Relaxed point defects in AgOLi (I4/mmm)

Each is one defect in a periodic cell, named by the atoms that it adds and removes. Nearby atoms may have rearranged, and its site needn't be the most stable one. Unless it was free, the lattice is the bulk crystal's, which may come from another functional.

One Ag vacancy (Ag31Li32O32), relaxed in r2SCAN:
95
Lattice="9.1767 0 -7.5138 9.1767 -9.1767 -15.0276 -18.3534 0 0" pbc="T T T"
Li 5.792 -9.172 -20.678
Li 15.028 -9.164 -20.663
Li 3.265 -9.142 -20.701
O -2.956 -9.174 -18.776
O 6.22 -9.174 -18.793
Li 4.578 -7.932 -18.792
Li 13.755 -7.932 -18.777
Ag -1.489 -7.689 -18.77
Ag 7.688 -7.689 -18.799
Ag 10.662 -7.692 -18.823
Ag 1.485 -7.692 -18.746
Li -3.385 -9.172 -16.891
Li 5.851 -9.164 -16.906
Li -5.912 -9.142 -16.868
O -4.601 -7.538 -16.901
O 4.59 -7.544 -16.906
Ag -3.108 -6.073 -16.889
Ag 3.109 -6.068 -16.9
Ag 6.087 -6.083 -16.908
Ag 12.28 -6.073 -16.91
Li 9.211 -5.912 -16.868
Li 0 -5.825 -16.902
O 6.249 -9.16 -15.028
Li -4.736 -7.962 -15.028
Li 4.61 -7.927 -15.028
Ag -1.492 -7.693 -15.028
Ag 1.486 -7.691 -15.028
Ag 7.728 -7.66 -15.028
O -0.002 -6.222 -15.028
O 9.108 -6.173 -15.028
Li 10.392 -4.736 -15.028
Li 7.928 -4.64 -15.028
O -4.601 -7.538 -13.154
Ag -3.108 -6.073 -13.167
Ag 3.109 -6.068 -13.155
Li 9.211 -5.912 -13.187
Li 0 -5.825 -13.154
O -1.632 -4.586 -13.155
O 10.815 -4.601 -13.154
O 4.59 -7.544 -13.149
Ag -6.073 -6.073 -13.145
Ag 6.087 -6.083 -13.147
O 1.633 -4.587 -13.149
O 7.526 -4.576 -13.129
O -9.176 -6.225 -11.265
O 0.001 -6.225 -11.276
Li -7.932 -4.599 -11.278
Li -1.236 -4.598 -11.273
Li 1.244 -4.599 -11.263
Li 7.94 -4.598 -11.269
O 0.003 -2.956 -11.262
O 9.18 -2.956 -11.279
O -10.809 -4.586 -9.387
O -7.544 -4.587 -9.393
O -1.651 -4.576 -9.413
O 1.639 -4.601 -9.387
Li 0.004 -3.385 -9.378
Li -9.164 -3.326 -9.392
Ag -6.083 -3.09 -9.394
Ag -3.097 -3.097 -9.415
Ag 3.103 -3.108 -9.375
Ag 6.081 -3.095 -9.388
O -4.576 -1.651 -9.413
O 4.591 -1.632 -9.387
Li -10.413 -4.571 -7.514
Li -7.927 -4.566 -7.514
O -9.16 -2.928 -7.514
O -0.007 -2.945 -7.514
Ag -1.503 -1.503 -7.514
Ag 1.484 -1.492 -7.514
Ag 7.709 -1.467 -7.514
Ag -7.66 -1.448 -7.514
Li -4.64 -1.248 -7.514
Li 4.605 -1.236 -7.514
O -6.173 -0.069 -7.514
O -2.945 -0.007 -7.514
O 2.955 -0.002 -7.514
Li 0.004 -3.385 -5.65
Ag 3.103 -3.108 -5.653
Li -9.164 -3.326 -5.635
Ag -12.272 -3.095 -5.64
Ag -6.083 -3.09 -5.634
Ag -3.097 -3.097 -5.613
O -4.576 -1.651 -5.615
O 4.591 -1.632 -5.641
Li 3.351 0 -5.64
Ag -1.486 -1.486 -3.771
Ag 1.487 -1.489 -3.772
Li -13.775 -1.236 -3.759
Li -4.598 -1.236 -3.755
O -6.225 0.001 -3.751
O 2.952 0.001 -3.762
Ag -10.663 -1.486 -3.743
Ag -7.689 -1.489 -3.742
Li -5.825 0 -1.874
